Relaxed point defects in Pb5ZrTi4O15 (Cmm2)

Each is one defect in a periodic cell, named by the atoms that it adds and removes. Nearby atoms may have rearranged, and its site needn't be the most stable one. Unless it was free, the lattice is the bulk crystal's, which may come from another functional.

Pb in place of one O atom (O59Pb21Ti16Zr4, charge -2), loosely relaxed in r2SCAN:
100
Lattice="-5.5264 0 -8.7613 5.5264 0 -8.7613 -2.7632 -13.8224 0" pbc="T T T"
O -1.321 -9.759 -15.992
Pb -1.46 -4.108 -16.034
O -1.654 -7.174 -15.748
O -0.933 -1.082 -15.684
Ti -2.765 -11.008 -15.569
Ti 0.364 -2.51 -15.268
O -2.767 -10.999 -13.792
O -0.014 -8.348 -13.786
O -2.911 -5.728 -13.481
O 0.162 -2.642 -13.488
Pb -0.061 -5.515 -13.324
Pb -2.714 -2.876 -13.304
Pb -2.75 -13.754 -13.165
Pb -0.002 -10.961 -13.186
Pb -2.802 -8.368 -13.141
O 1.347 -6.972 -11.67
O -1.385 -4.194 -11.71
O 1.401 -4.186 -11.665
O -4.071 -12.341 -11.609
O -4.186 -9.656 -11.564
O -1.394 -9.66 -11.631
O 1.355 -9.67 -11.638
O -1.415 -6.958 -11.551
O -4.145 -4.184 -11.648
O -1.396 -12.333 -11.529
O -4.204 -6.956 -11.519
O -1.314 -1.426 -11.534
O 1.347 -1.399 -11.514
Ti -2.764 -5.57 -11.298
Ti 2.68 -5.592 -11.258
Ti 0.003 -2.806 -11.301
Zr -5.503 -13.809 -11.215
Zr 0.036 -13.8 -11.21
Ti -5.572 -8.289 -11.171
Ti -0.023 -8.272 -11.218
Ti -2.761 -10.996 -11.148
O -0.027 -8.339 -9.458
O 2.529 -5.677 -9.526
O -2.821 -5.462 -9.481
O 0.071 -2.937 -9.484
O -5.317 -2.717 -9.516
O -2.775 -10.98 -9.39
O 2.758 -10.982 -9.431
O -5.629 -8.308 -9.386
O -5.387 -13.736 -9.25
Pb 2.595 -2.697 -9.219
O 2.909 -0.047 -9.195
Pb -5.383 -5.626 -9.106
Pb -2.701 -2.866 -8.852
Pb -5.534 -10.955 -8.814
Pb 0.051 -11.004 -8.81
Pb 2.695 -8.278 -8.823
Pb -2.809 -8.242 -8.791
Pb -0.049 -5.525 -8.836
Pb -5.452 -0.01 -8.781
Pb -0.026 -0.002 -8.807
O 1.176 -7.038 -7.365
O -3.913 -1.397 -7.396
O -4.098 -12.284 -7.264
O -1.366 -9.697 -7.292
O -6.985 -12.428 -7.19
O -1.459 -12.427 -7.216
O 1.372 -12.264 -7.247
O -4.115 -9.575 -7.243
O 1.377 -9.634 -7.22
O -1.51 -6.974 -7.205
O -4.324 -6.785 -7.223
O -1.414 -4.157 -7.223
O 1.537 -1.644 -7.215
O -1.154 -1.356 -7.212
O 1.15 -4.43 -6.983
O -3.982 -4.024 -7.043
Zr -5.42 -13.767 -6.8
Ti -2.753 -10.982 -6.838
Ti -5.619 -8.259 -6.798
Ti -0.096 -8.326 -6.812
Ti -2.808 -5.485 -6.778
Ti 0.054 -2.893 -6.767
Zr 2.819 -0.029 -6.847
Ti 2.419 -5.878 -6.502
O -2.749 -10.965 -5.069
O -0.038 -8.312 -5.041
O -2.761 -5.556 -5
O -0.005 -2.812 -4.99
O 0.017 -13.766 -4.859
O -5.528 -13.809 -4.824
Pb -2.808 -8.293 -4.458
Pb -0.005 -11.004 -4.43
Pb -0.082 -5.547 -4.362
Pb -2.658 -2.851 -4.374
Pb 0.066 0.001 -4.424
O -4.057 -12.367 -2.864
O -1.407 -12.329 -2.861
O -1.399 -9.64 -2.87
O -1.312 -1.437 -2.872
O 1.324 -1.366 -2.885
O -1.422 -6.951 -2.846
O -1.391 -4.188 -2.793
Ti 0.073 -2.794 -2.486
Ti -2.762 -10.988 -2.436

Pb in place of one O atom (O59Pb21Ti16Zr4, charge +3, atomic moments summing to 0.8 μB), loosely relaxed in r2SCAN:
100
Lattice="-5.5264 0 -8.7613 5.5264 0 -8.7613 -2.7632 -13.8224 0" pbc="T T T"
O -1.413 -9.546 -15.97
O -1.446 -6.765 -15.893
O -1.263 -1.605 -15.818
Ti -2.758 -10.996 -15.57
Ti 0.326 -2.596 -15.24
O -2.756 -11.008 -13.795
O -0.005 -8.261 -13.82
O -2.851 -5.632 -13.607
O 0.071 -2.791 -13.491
Pb -2.801 -13.666 -13.164
Pb 0.022 -10.93 -13.192
Pb -2.747 -8.388 -13.184
Pb 0.054 -5.608 -13.241
Pb -2.851 -2.795 -13.232
O -1.41 -4.207 -11.67
O -4.089 -12.365 -11.587
O -1.449 -12.352 -11.576
O -4.152 -9.651 -11.595
O -1.378 -9.644 -11.61
O 1.377 -9.631 -11.584
O -1.388 -6.94 -11.618
O 1.336 -6.924 -11.643
O -4.15 -4.178 -11.628
O 1.389 -4.209 -11.599
O -1.353 -1.441 -11.611
O -4.223 -6.896 -11.492
Ti -2.711 -5.567 -11.359
Ti -0.098 -2.84 -11.383
O 1.372 -1.484 -11.444
Zr 0.037 -13.755 -11.292
Ti -5.571 -8.35 -11.271
Zr -5.524 -13.814 -11.169
Ti -2.761 -10.982 -11.16
Ti 0.001 -8.282 -11.18
Ti 2.717 -5.584 -11.198
O -2.75 -5.535 -9.517
O -0.09 -2.928 -9.514
O -2.753 -11.006 -9.387
O 2.762 -10.961 -9.363
O -5.577 -8.264 -9.447
O -0.024 -8.286 -9.414
O 2.624 -5.674 -9.444
O -5.415 -2.764 -9.439
Pb -5.042 -5.968 -9.304
Pb 2.104 -2.402 -9.325
O -5.476 -13.8 -9.198
O 2.775 -0.072 -9.245
Pb -8.226 -13.814 -8.792
Pb -2.805 -13.609 -8.811
Pb 0.054 -11.022 -8.763
Pb -5.546 -10.926 -8.77
Pb -2.646 -8.357 -8.788
Pb 2.753 -8.273 -8.828
Pb -0.049 -5.55 -8.85
Pb -2.683 -2.824 -8.793
Pb 4.186 -3.989 -8.174
O -4.168 -6.853 -7.282
O 1.311 -1.497 -7.267
O -1.401 -12.381 -7.185
O 1.491 -12.443 -7.207
O -6.883 -12.286 -7.194
O -4.042 -12.341 -7.228
O -1.391 -9.665 -7.22
O 1.317 -9.69 -7.17
O -4.165 -9.611 -7.186
O -1.422 -6.969 -7.157
O -1.316 -4.243 -7.201
O -4.137 -1.276 -7.213
O 1.28 -7.014 -7.104
O 1.519 -4.233 -7.114
O -1.335 -1.493 -7.134
O -4.042 -4.055 -7.042
Zr 2.804 -0.08 -6.858
Zr -5.445 -13.758 -6.764
Ti -2.748 -10.988 -6.768
Ti -5.544 -8.228 -6.822
Ti -2.761 -5.546 -6.762
Ti -0.006 -2.844 -6.751
Ti -0.071 -8.348 -6.706
Ti 2.518 -5.779 -6.618
O -2.751 -11 -5.006
O -2.776 -5.576 -4.997
O 0.024 -2.841 -4.984
O -0.05 -8.354 -4.934
O 2.751 -0.001 -4.875
O -5.531 -13.78 -4.785
Pb -2.686 -13.777 -4.413
Pb -0.02 -11.057 -4.435
Pb -2.799 -8.297 -4.433
Pb -0.072 -5.559 -4.382
Pb -2.684 -2.855 -4.338
O 1.354 -1.452 -2.875
O -1.446 -12.379 -2.804
O -4.082 -12.322 -2.807
O -1.381 -9.679 -2.825
O -1.419 -6.956 -2.837
O -1.384 -4.194 -2.776
O -1.313 -1.447 -2.832
Ti 0.032 -2.81 -2.466
Ti -2.765 -10.985 -2.378

Pb in place of one O atom (O59Pb21Ti16Zr4, charge +5, atomic moments summing to 0.9 μB), loosely relaxed in r2SCAN:
100
Lattice="-5.5264 0 -8.7613 5.5264 0 -8.7613 -2.7632 -13.8224 0" pbc="T T T"
O -1.437 -9.502 -15.963
O -1.44 -6.653 -15.895
O -1.401 -1.861 -15.798
Ti -2.753 -10.992 -15.565
Ti 0.259 -2.594 -15.311
O -2.742 -11.01 -13.79
O -0.003 -8.231 -13.833
O -2.876 -5.64 -13.579
O 0.145 -2.711 -13.539
Pb 0.059 -5.631 -13.273
Pb -2.847 -2.761 -13.265
Pb -2.782 -13.644 -13.185
Pb 0.019 -10.932 -13.18
Pb -2.742 -8.395 -13.173
O 1.335 -6.917 -11.651
O -1.395 -4.191 -11.709
O -4.082 -12.355 -11.577
O -1.438 -12.348 -11.554
O -4.148 -9.644 -11.578
O -1.374 -9.636 -11.599
O 1.385 -9.621 -11.572
O -1.375 -6.928 -11.623
O -4.141 -4.182 -11.618
O 1.387 -4.211 -11.635
O -1.319 -1.438 -11.604
O -4.212 -6.889 -11.463
Ti -2.683 -5.549 -11.404
Ti -0.083 -2.841 -11.417
O 1.411 -1.513 -11.382
Zr 0.053 -13.755 -11.289
Ti -5.572 -8.35 -11.256
Ti 2.696 -5.583 -11.257
Zr -5.5 -13.813 -11.169
Ti 0.001 -8.285 -11.173
Ti -2.755 -10.981 -11.149
O 2.597 -5.624 -9.462
O -2.702 -5.499 -9.524
O -0.09 -2.947 -9.518
O -2.746 -11.004 -9.369
O 2.765 -10.989 -9.357
O -0.026 -8.283 -9.404
O -5.57 -8.242 -9.423
O -5.369 -2.75 -9.443
Pb -4.898 -6.013 -9.316
Pb 2.037 -2.345 -9.273
O 2.763 -0.131 -9.22
O -2.754 -0.007 -9.186
Pb -8.147 -13.68 -8.858
Pb -2.812 -13.571 -8.821
Pb 0.046 -11.01 -8.756
Pb -5.524 -10.91 -8.769
Pb -2.619 -8.391 -8.79
Pb 2.738 -8.275 -8.834
Pb -0.062 -5.561 -8.832
Pb -2.685 -2.838 -8.814
Pb 4.116 -4.125 -8.541
O -4.157 -6.845 -7.302
O 1.27 -1.508 -7.291
O 1.531 -12.506 -7.185
O -1.379 -12.396 -7.169
O -6.861 -12.256 -7.214
O -4.035 -12.348 -7.209
O -1.395 -9.661 -7.205
O 1.304 -9.722 -7.162
O -4.172 -9.609 -7.166
O -1.381 -4.228 -7.189
O -1.424 -6.953 -7.126
O 1.298 -7.047 -7.107
O 1.492 -4.254 -7.121
O -4.204 -4.085 -7.108
O -1.379 -1.518 -7.114
O -4.248 -1.222 -7.101
Zr 2.822 -0.098 -6.867
Ti -5.543 -8.233 -6.833
Zr -5.446 -13.764 -6.748
Ti -2.738 -11.001 -6.745
Ti -0.066 -8.352 -6.68
Ti -2.76 -5.551 -6.746
Ti -0.032 -2.859 -6.735
Ti 2.493 -5.785 -6.589
O -2.741 -10.999 -4.986
O -2.793 -5.555 -4.984
O 0.026 -2.854 -4.975
O -0.034 -8.345 -4.911
O 2.767 -0.032 -4.886
O -5.548 -13.783 -4.767
Pb -2.671 -13.764 -4.415
Pb -0.004 -11.049 -4.424
Pb -2.794 -8.314 -4.43
Pb -0.056 -5.558 -4.345
Pb -2.693 -2.822 -4.339
O 1.385 -1.453 -2.89
O -1.441 -12.388 -2.793
O -4.075 -12.32 -2.794
O -1.376 -9.672 -2.808
O -1.423 -6.945 -2.827
O -1.285 -1.431 -2.832
O -1.389 -4.185 -2.671
Ti 0.061 -2.785 -2.479
Ti -2.759 -10.983 -2.379

Pb in place of one O atom (O59Pb21Ti16Zr4, charge -1, atomic moments summing to 0.7 μB), relaxed in r2SCAN:
100
Lattice="-5.5264 0 -8.7613 5.5264 0 -8.7613 -2.7632 -13.8224 0" pbc="T T T"
Pb -1.437 -4.14 -16.107
O -1.345 -9.711 -15.991
O -1.626 -7.089 -15.754
O -0.984 -1.191 -15.695
Ti -2.764 -11.003 -15.573
Ti 0.362 -2.523 -15.248
O -2.767 -10.997 -13.795
O -0.015 -8.328 -13.797
O -2.904 -5.704 -13.471
O 0.149 -2.669 -13.475
Pb -0.039 -5.523 -13.275
Pb -2.736 -2.864 -13.258
Pb -2.766 -13.735 -13.164
Pb 0.004 -10.949 -13.197
Pb -2.792 -8.38 -13.151
O 1.327 -6.954 -11.684
O -1.39 -4.192 -11.68
O -4.077 -12.338 -11.61
O -1.391 -9.657 -11.634
O 1.361 -9.656 -11.633
O -4.177 -9.646 -11.57
O -1.416 -6.954 -11.556
O -4.145 -4.18 -11.639
O 1.4 -4.19 -11.65
O -1.409 -12.337 -11.541
O -4.224 -6.93 -11.504
O -1.315 -1.423 -11.545
O 1.371 -1.425 -11.494
Ti -2.757 -5.575 -11.31
Ti -0.007 -2.804 -11.309
Zr -5.508 -13.802 -11.21
Zr 0.039 -13.784 -11.23
Ti -2.762 -10.99 -11.151
Ti -5.575 -8.301 -11.192
Ti -0.02 -8.276 -11.214
Ti 2.684 -5.596 -11.248
O -0.025 -8.337 -9.456
O 2.517 -5.698 -9.521
O -2.843 -5.469 -9.484
O 0.073 -2.932 -9.484
O -5.294 -2.698 -9.509
O -2.772 -10.98 -9.392
O 2.754 -10.977 -9.422
O -5.626 -8.275 -9.402
Pb 2.518 -2.643 -9.281
O -5.393 -13.746 -9.245
Pb -5.307 -5.683 -9.198
O 2.902 -0.069 -9.211
Pb -2.798 -13.804 -8.809
Pb -5.543 -10.95 -8.799
Pb 0.057 -11.004 -8.802
Pb -2.788 -8.265 -8.791
Pb 2.702 -8.267 -8.826
Pb -0.036 -5.53 -8.832
Pb -2.717 -2.861 -8.847
Pb -5.465 -0.027 -8.778
O -3.926 -1.398 -7.365
O -4.09 -12.289 -7.269
O -1.373 -9.691 -7.285
O 1.181 -7.041 -7.347
O -6.963 -12.406 -7.191
O -1.45 -12.425 -7.21
O 1.401 -12.304 -7.246
O -4.128 -9.578 -7.236
O 1.361 -9.647 -7.212
O -1.504 -6.969 -7.196
O -4.303 -6.798 -7.248
O -1.413 -4.162 -7.206
O 1.541 -1.653 -7.226
O -1.153 -1.361 -7.197
O 1.213 -4.412 -6.993
O -4.039 -4.045 -7.045
Zr 2.815 -0.04 -6.853
Zr -5.418 -13.765 -6.793
Ti -2.753 -10.983 -6.834
Ti -0.097 -8.328 -6.797
Ti -5.607 -8.24 -6.806
Ti -2.813 -5.496 -6.779
Ti 0.056 -2.887 -6.769
Ti 2.419 -5.885 -6.486
O -2.752 -10.969 -5.066
O -0.036 -8.31 -5.025
O -2.777 -5.558 -5.004
O 0.004 -2.818 -4.995
O 0.025 -13.768 -4.864
O -5.523 -13.806 -4.816
Pb -2.81 -8.293 -4.463
Pb -2.692 -13.815 -4.426
Pb -0.009 -11.01 -4.438
Pb -0.09 -5.541 -4.366
Pb -2.655 -2.85 -4.366
O -4.062 -12.35 -2.863
O -1.417 -12.338 -2.853
O -1.395 -9.647 -2.868
O -1.306 -1.433 -2.861
O 1.353 -1.393 -2.911
O -1.427 -6.952 -2.848
O -1.389 -4.19 -2.776
Ti 0.067 -2.79 -2.474
Ti -2.763 -10.984 -2.428

Pb in place of one Zr atom (O60Pb21Ti16Zr3, charge -2), loosely relaxed in r2SCAN:
100
Lattice="-5.5264 0 -8.7613 5.5264 0 -8.7613 -2.7632 -13.8224 0" pbc="T T T"
O -1.361 -9.614 -15.988
O -1.388 -6.929 -15.983
O -1.378 -4.251 -15.981
Ti -2.749 -10.966 -15.56
Ti 0.011 -2.856 -15.564
O -2.828 -11.011 -13.774
O -0.003 -8.264 -13.803
O -2.766 -5.559 -13.795
O -0.066 -2.807 -13.778
Pb -0.002 -11.005 -13.186
Pb -2.778 -8.284 -13.22
Pb -0.014 -5.527 -13.219
O -2.716 -0.036 -13.153
Pb -2.76 -2.756 -13.127
Pb -0.105 -0.007 -13.086
O -4.16 -9.623 -11.657
O -1.371 -9.616 -11.659
O 1.37 -9.623 -11.659
O 1.395 -4.203 -11.659
O -1.438 -12.334 -11.594
O -4.143 -6.912 -11.629
O -1.38 -6.905 -11.637
O 1.383 -6.912 -11.646
O -4.132 -4.2 -11.65
O -1.393 -4.198 -11.649
O 1.326 -1.486 -11.593
O -4.081 -12.343 -11.442
O -1.313 -1.48 -11.425
Zr 2.76 0.001 -11.298
Ti -2.765 -10.952 -11.191
Ti -5.528 -8.261 -11.229
Ti 0.001 -8.257 -11.237
Ti -2.76 -5.558 -11.226
Ti 2.763 -5.566 -11.238
Ti 0 -2.869 -11.18
Zr -2.766 0.001 -11.075
O -5.527 -8.291 -9.465
O 0 -8.262 -9.473
O 2.764 -5.559 -9.474
O -2.763 -5.528 -9.463
O 0.01 -13.815 -9.355
O -2.791 -10.826 -9.439
O 2.791 -10.849 -9.444
O -5.504 -2.987 -9.435
O -0.021 -2.989 -9.429
O -5.523 -13.821 -9.076
Pb -2.69 -13.818 -8.759
Pb 2.675 -13.819 -8.759
Pb -5.531 -10.997 -8.767
Pb 0.004 -11.025 -8.809
Pb -2.752 -8.283 -8.818
Pb 2.751 -8.274 -8.814
Pb -5.536 -5.535 -8.815
Pb 0.013 -5.549 -8.813
Pb -2.761 -2.823 -8.764
Pb 2.761 -2.799 -8.802
O -1.539 -12.202 -7.431
O 1.537 -12.216 -7.418
O 1.226 -1.608 -7.426
O 4.295 -1.604 -7.414
O -6.938 -12.332 -7.169
O -4.118 -12.326 -7.174
O -4.164 -9.602 -7.234
O -1.388 -9.565 -7.221
O 1.381 -9.583 -7.216
O -4.145 -6.911 -7.217
O -1.374 -6.89 -7.218
O 1.383 -6.913 -7.227
O -4.131 -4.217 -7.228
O -1.406 -4.206 -7.224
O 1.38 -4.243 -7.213
O -4.173 -1.495 -7.17
O -1.35 -1.487 -7.174
Ti -2.779 -10.959 -6.807
Ti -5.531 -8.252 -6.81
Ti 0.004 -8.269 -6.805
Ti -2.76 -5.568 -6.808
Ti 2.759 -5.553 -6.802
Ti -0.014 -2.856 -6.804
Zr -2.765 0.001 -6.828
Pb -0.012 -13.817 -6.665
O -2.704 -11.005 -5.021
O 0.004 -8.27 -5.035
O -2.759 -5.557 -5.04
O 0.063 -2.808 -5.017
O -2.745 -0.002 -4.83
Pb -2.749 -8.293 -4.461
Pb 0.02 -5.53 -4.459
Pb 0.004 -11.052 -4.366
Pb -2.763 -2.815 -4.423
Pb 0.073 -0.008 -4.325
O -1.366 -9.626 -2.895
O -1.381 -6.915 -2.877
O -1.392 -4.202 -2.897
O -4.077 -12.346 -2.846
O -1.316 -1.48 -2.839
O -1.438 -12.347 -2.703
O 1.322 -1.479 -2.684
Ti -2.759 -10.957 -2.434
Ti 0.004 -2.869 -2.426

Pb in place of one Zr atom (O60Pb21Ti16Zr3, charge -1, atomic moments summing to 0.9 μB), loosely relaxed in r2SCAN:
100
Lattice="-5.5264 0 -8.7613 5.5264 0 -8.7613 -2.7632 -13.8224 0" pbc="T T T"
O -1.367 -9.623 -15.981
O -1.385 -6.923 -15.977
O -1.385 -4.224 -15.981
Ti -2.751 -10.972 -15.559
Ti 0.01 -2.849 -15.561
O -2.807 -11.003 -13.784
O -0.003 -8.266 -13.8
O -2.765 -5.548 -13.796
O -0.046 -2.814 -13.787
Pb -0.002 -10.994 -13.178
Pb -2.773 -8.277 -13.203
Pb -0.007 -5.536 -13.202
Pb -2.76 -2.792 -13.136
Pb -0.069 -0.006 -13.111
O -1.434 -12.343 -11.597
O -4.158 -9.628 -11.639
O -1.373 -9.621 -11.644
O 1.371 -9.629 -11.643
O -4.144 -6.912 -11.615
O -1.381 -6.905 -11.623
O 1.383 -6.912 -11.629
O -4.134 -4.197 -11.635
O -1.392 -4.193 -11.632
O 1.392 -4.198 -11.643
O 1.329 -1.477 -11.596
O -4.084 -12.352 -11.499
O -1.317 -1.469 -11.488
Zr 2.761 0.001 -11.266
Ti -2.765 -10.965 -11.186
Ti -5.528 -8.262 -11.211
Ti 0 -8.26 -11.222
Ti -2.761 -5.557 -11.21
Ti 2.763 -5.562 -11.222
Ti -0.001 -2.856 -11.177
Zr -2.766 0.001 -11.133
O 0.001 -8.267 -9.457
O 2.763 -5.555 -9.457
O -2.779 -10.879 -9.428
O 2.778 -10.898 -9.431
O -5.528 -8.29 -9.447
O -2.763 -5.53 -9.446
O -5.513 -2.936 -9.425
O -0.009 -2.935 -9.42
O 0.012 -13.82 -9.31
O -5.524 -13.819 -9.148
Pb 2.711 -13.819 -8.777
Pb -5.531 -10.988 -8.776
Pb 0.003 -11.003 -8.81
Pb -2.754 -8.285 -8.811
Pb 2.753 -8.275 -8.807
Pb -5.536 -5.533 -8.808
Pb 0.011 -5.547 -8.807
Pb -2.763 -2.832 -8.775
Pb 2.761 -2.819 -8.807
Pb 0.036 0.001 -8.778
O -1.497 -12.269 -7.369
O 1.497 -12.277 -7.358
O 1.267 -1.547 -7.364
O 4.257 -1.544 -7.357
O -6.947 -12.343 -7.191
O -4.106 -12.341 -7.197
O -4.158 -9.615 -7.225
O -1.38 -9.594 -7.223
O 1.376 -9.605 -7.218
O -4.145 -6.911 -7.213
O -1.377 -6.897 -7.214
O 1.382 -6.912 -7.222
O -4.134 -4.205 -7.221
O -1.4 -4.197 -7.219
O 1.385 -4.22 -7.216
O -4.183 -1.481 -7.192
O -1.341 -1.475 -7.196
Ti -2.776 -10.968 -6.805
Ti -5.53 -8.255 -6.806
Ti 0.004 -8.27 -6.806
Ti -2.761 -5.566 -6.805
Ti 2.759 -5.552 -6.803
Ti -0.013 -2.85 -6.804
Zr -2.765 0.001 -6.836
Pb -0.007 -13.819 -6.72
O -2.722 -11 -5.031
O 0.002 -8.28 -5.037
O -2.759 -5.555 -5.037
O 0.043 -2.815 -5.028
O -2.744 -0.002 -4.842
O 2.806 -0.025 -4.56
Pb 0.002 -11.018 -4.375
Pb -2.756 -8.284 -4.444
Pb 0.013 -5.54 -4.441
Pb -2.763 -2.828 -4.415
Pb 0.036 -0.003 -4.347
O -1.369 -9.629 -2.878
O -1.379 -6.915 -2.862
O -1.391 -4.196 -2.882
O -4.081 -12.353 -2.846
O -1.435 -12.353 -2.752
O -1.318 -1.472 -2.842
O 1.328 -1.473 -2.741
Ti -2.759 -10.968 -2.427
Ti 0.005 -2.858 -2.422

Pb in place of one Ti atom (O60Pb21Ti15Zr4, charge -2), loosely relaxed in r2SCAN:
100
Lattice="-5.5264 0 -8.7613 5.5264 0 -8.7613 -2.7632 -13.8224 0" pbc="T T T"
O -1.198 -7.104 -16.221
O -1.232 -4.026 -16.19
O -1.355 -9.715 -15.971
Ti -2.765 -11 -15.557
Ti 0.024 -2.798 -15.56
O -2.765 -11 -13.786
O -0.033 -8.255 -13.787
O -0.041 -2.899 -13.771
Pb -0.003 -10.987 -13.221
Pb -0.007 0.001 -13.196
Pb -2.764 -8.256 -13.119
O -2.732 -5.454 -13.103
Pb -0.046 -5.517 -13.082
Pb -2.759 -2.898 -13.089
O 1.381 -9.65 -11.671
O -4.145 -9.646 -11.673
O -1.379 -9.649 -11.675
O 1.342 -1.433 -11.659
O -4.095 -12.358 -11.622
O -1.431 -12.362 -11.626
O 1.385 -6.925 -11.584
O 1.397 -4.164 -11.592
O -1.322 -1.424 -11.633
O -4.167 -6.943 -11.441
O -1.357 -6.946 -11.43
O -4.174 -4.14 -11.408
O -1.347 -4.134 -11.392
Zr -5.527 -13.808 -11.225
Zr 0.003 -13.812 -11.236
Ti -2.762 -11.003 -11.222
Ti -5.53 -8.309 -11.209
Ti 0.002 -8.308 -11.202
Ti -2.768 -5.563 -11.164
Ti 2.764 -5.554 -11.207
Ti 0.009 -2.779 -11.169
O -2.764 -10.97 -9.464
O 2.764 -10.972 -9.47
O -5.495 -8.453 -9.462
O -0.032 -8.454 -9.457
O 2.772 -5.531 -9.47
O -5.518 -2.664 -9.424
O -0.003 -2.638 -9.42
O -5.525 -13.816 -9.252
O -2.761 -5.528 -9.303
O 2.762 -0.011 -9.253
Pb -5.532 -10.989 -8.813
Pb 0.006 -11.001 -8.81
Pb -2.762 -8.258 -8.825
Pb 2.761 -8.302 -8.833
Pb -5.482 -5.545 -8.81
Pb -0.051 -5.541 -8.816
Pb -2.768 -2.885 -8.811
Pb 2.771 -2.841 -8.815
Pb 0.009 -0.04 -8.793
O 1.193 -7.1 -7.473
O 1.234 -4.012 -7.436
O -6.979 -12.389 -7.228
O -4.086 -12.369 -7.226
O 1.438 -12.369 -7.235
O -1.419 -12.346 -7.23
O -4.133 -9.677 -7.247
O -1.396 -9.666 -7.247
O 1.36 -9.705 -7.21
O -4.11 -6.941 -7.209
O -1.413 -6.934 -7.214
O -4.113 -4.17 -7.218
O -1.412 -4.164 -7.222
O -4.178 -1.44 -7.213
O -1.347 -1.431 -7.216
O 1.298 -1.381 -7.174
O 4.222 -1.396 -7.177
Zr -5.53 -13.807 -6.842
Zr 0.004 -13.814 -6.821
Ti -2.759 -11.013 -6.812
Ti -5.485 -8.318 -6.816
Ti -0.039 -8.315 -6.819
Ti -2.762 -5.558 -6.831
Ti -0.025 -2.793 -6.8
Pb 2.756 -5.587 -6.633
O -2.759 -11.001 -5.041
O 0.036 -8.248 -5.029
O -2.755 -5.532 -5.044
O 0.037 -2.895 -5.012
O -5.526 -13.787 -4.864
O 0.005 -13.771 -4.848
Pb 0.006 -10.989 -4.46
Pb -2.765 -8.247 -4.442
Pb -2.764 -2.862 -4.425
Pb 0.011 -0.002 -4.437
Pb 0.034 -5.522 -4.329
O -4.09 -12.364 -2.871
O -1.431 -12.359 -2.866
O -1.381 -9.647 -2.908
O -1.338 -1.435 -2.896
O 1.327 -1.428 -2.871
O -1.377 -6.92 -2.832
O -1.389 -4.168 -2.84
Ti -2.763 -10.996 -2.474
Ti -0.005 -2.782 -2.411
Pb -0.006 -0.018 -0.023

Pb in place of one Ti atom (O60Pb21Ti15Zr4, charge -1, atomic moments summing to 0.9 μB), relaxed in r2SCAN:
100
Lattice="-5.5264 0 -8.7613 5.5264 0 -8.7613 -2.7632 -13.8224 0" pbc="T T T"
O -1.245 -7.044 -16.155
O -1.273 -4.073 -16.143
O -1.359 -9.689 -15.975
Ti -2.765 -10.995 -15.557
Ti 0.027 -2.803 -15.561
O -2.765 -10.991 -13.787
O -0.015 -8.266 -13.794
O -0.022 -2.886 -13.784
O -2.736 -5.468 -13.297
Pb -2.766 -13.815 -13.179
Pb 0 -10.995 -13.199
Pb -2.763 -8.289 -13.127
Pb -0.021 -5.522 -13.11
Pb -2.759 -2.87 -13.108
O -4.147 -9.641 -11.651
O -1.378 -9.643 -11.652
O -4.094 -12.358 -11.609
O -1.433 -12.361 -11.61
O 1.379 -9.645 -11.647
O 1.386 -6.921 -11.585
O 1.396 -4.17 -11.593
O -1.322 -1.431 -11.619
O 1.339 -1.44 -11.638
O -4.16 -6.931 -11.504
O -1.36 -6.932 -11.497
O -4.162 -4.152 -11.483
O -1.358 -4.148 -11.472
Zr -5.527 -13.812 -11.213
Zr 0.002 -13.815 -11.226
Ti -2.763 -11 -11.204
Ti -5.528 -8.293 -11.201
Ti 0.001 -8.294 -11.195
Ti -2.765 -5.56 -11.208
Ti 2.763 -5.554 -11.192
Ti 0.005 -2.793 -11.171
O -2.764 -10.969 -9.443
O 2.764 -10.969 -9.447
O -5.503 -8.393 -9.446
O -0.022 -8.395 -9.442
O -2.762 -5.537 -9.392
O 2.771 -5.532 -9.449
O -5.52 -2.724 -9.417
O -0.003 -2.704 -9.415
O -5.525 -13.816 -9.238
O 2.762 -0.012 -9.243
Pb -5.532 -10.992 -8.808
Pb 0.006 -11 -8.801
Pb -2.764 -8.272 -8.827
Pb 2.761 -8.325 -8.837
Pb -5.47 -5.547 -8.829
Pb -0.06 -5.545 -8.834
Pb -2.768 -2.869 -8.811
Pb 2.768 -2.815 -8.824
Pb 0.009 -0.035 -8.786
O 1.243 -7.041 -7.404
O 1.274 -4.064 -7.388
O -6.975 -12.38 -7.221
O -4.088 -12.366 -7.222
O -1.423 -12.352 -7.225
O 1.437 -12.367 -7.226
O -4.137 -9.666 -7.238
O -1.391 -9.658 -7.239
O 1.363 -9.682 -7.215
O -4.118 -6.931 -7.221
O -1.406 -6.926 -7.225
O -4.117 -4.179 -7.233
O -1.408 -4.175 -7.238
O -4.181 -1.447 -7.213
O -1.344 -1.441 -7.214
O 1.308 -1.407 -7.183
O 4.215 -1.417 -7.185
Zr -5.529 -13.809 -6.832
Zr 0.003 -13.817 -6.82
Ti -2.76 -11.014 -6.805
Ti -5.486 -8.311 -6.81
Ti -0.039 -8.309 -6.813
Ti -2.762 -5.559 -6.82
Ti -0.027 -2.8 -6.801
Pb 2.758 -5.574 -6.686
O -2.761 -11.002 -5.036
O 0.016 -8.261 -5.036
O -2.754 -5.534 -5.044
O 0.02 -2.885 -5.024
O -5.525 -13.79 -4.854
O 0.003 -13.781 -4.844
Pb -2.757 -13.815 -4.42
Pb 0.003 -10.995 -4.438
Pb -2.764 -8.262 -4.427
Pb 0.009 -5.525 -4.353
Pb -2.763 -2.848 -4.412
O -4.089 -12.364 -2.853
O -1.431 -12.359 -2.852
O -1.378 -9.641 -2.884
O -1.335 -1.444 -2.873
O 1.327 -1.434 -2.857
O -1.379 -6.916 -2.831
O -1.389 -4.174 -2.839
Ti -2.762 -10.993 -2.453
Ti -0.001 -2.796 -2.411
Pb -0.006 -0.011 -0.018
